Relaxed structures from a DFT study of rutile TiO2; (101) film at +0.5% biaxial strain

They can include metastable forms, forms that only their symmetry keeps from distorting, and reference structures, such as a clean host or a free molecule. Many lattices were held, and may come from another functional. Learned potentials proposed many of the starting structures, and made any amorphous part.

A crystal, started in the rutile structure (TiO2), relaxed in PBEsol while clamped as a (101) film:
{"group": "Pc", "cell": {"a": 2.936, "b": 4.616, "c": 5.44, "beta": 122.19}, "sites": [["O", "2a", 0.3052, 0.4448, 0.3038], ["O", "2a", 0.6946, 0.0552, 0.6956], ["Ti", "2a", 0.0113, 0.2503, 0.5018]]}

A crystal, started in the rutile structure (16 O and 8 Ti atoms), relaxed in PBEsol while clamped as a (101) film:
24
Lattice="4.6062 4.616 -0.0176 4.6062 -4.6163 -0.0176 -4.5862 0.0005 -5.855" pbc="T T T"
O 1.421 -3.206 -5.874
O -1.385 -1.407 -5.858
O 3.224 -1.407 -5.868
Ti -0.044 0.037 -5.863
O 1.419 1.41 -5.868
Ti -4.526 -0.034 -5.846
Ti 2.247 -2.288 -4.404
O 0.911 -0.896 -4.396
O -0.89 0.902 -4.392
O 3.721 0.899 -4.413
Ti 2.386 2.29 -4.405
O 0.916 3.716 -4.392
O 1.408 -3.208 -2.937
O 3.21 -1.412 -2.935
Ti 4.573 -0.059 -2.944
Ti 0.05 0.061 -2.926
O 1.413 1.413 -2.934
O 3.214 3.21 -2.936
O 3.709 -3.718 -1.473
Ti 2.294 -2.38 -1.465
O 0.905 -0.9 -1.462
O 5.51 -0.896 -1.474
O 3.706 0.901 -1.48
Ti 2.318 2.381 -1.466

A crystal, started in the rutile structure (16 O and 8 Ti atoms), relaxed in r2SCAN+rVV10 while clamped as a (101) film:
24
Lattice="4.5957 4.6068 -0.0181 4.5957 -4.6068 -0.0181 -4.5734 0 -5.8766" pbc="T T T"
O 1.418 -3.2 -5.894
O -1.377 -1.405 -5.877
O 3.219 -1.405 -5.893
Ti 0.005 0.015 -5.884
O 1.418 1.406 -5.893
Ti 0.036 4.594 -5.885
Ti 2.291 -2.301 -4.42
O 0.915 -0.896 -4.412
O -0.886 0.899 -4.411
O 3.711 0.898 -4.429
Ti 2.335 2.303 -4.42
O 0.916 3.709 -4.411
Ti 4.59 -0.016 -2.955
O 1.406 -3.201 -2.947
O 3.207 -1.406 -2.947
Ti 0.024 0.018 -2.937
O 1.407 1.407 -2.946
O 3.208 3.203 -2.947
O 3.699 -3.709 -1.481
Ti 2.3 -2.324 -1.472
O 0.905 -0.897 -1.465
O 5.5 -0.896 -1.482
O 3.698 0.899 -1.482
Ti 2.303 2.326 -1.473

A crystal, started in the rutile structure (TiO2), relaxed in LDA while clamped as a (101) film:
{"group": "P2_1/c", "cell": {"a": 2.916, "b": 4.574, "c": 5.395, "beta": 122.25}, "sites": [["O", "4e", 0.3049, 0.6952, 0.3036], ["Ti", "2a", 0, 0, 0]]}
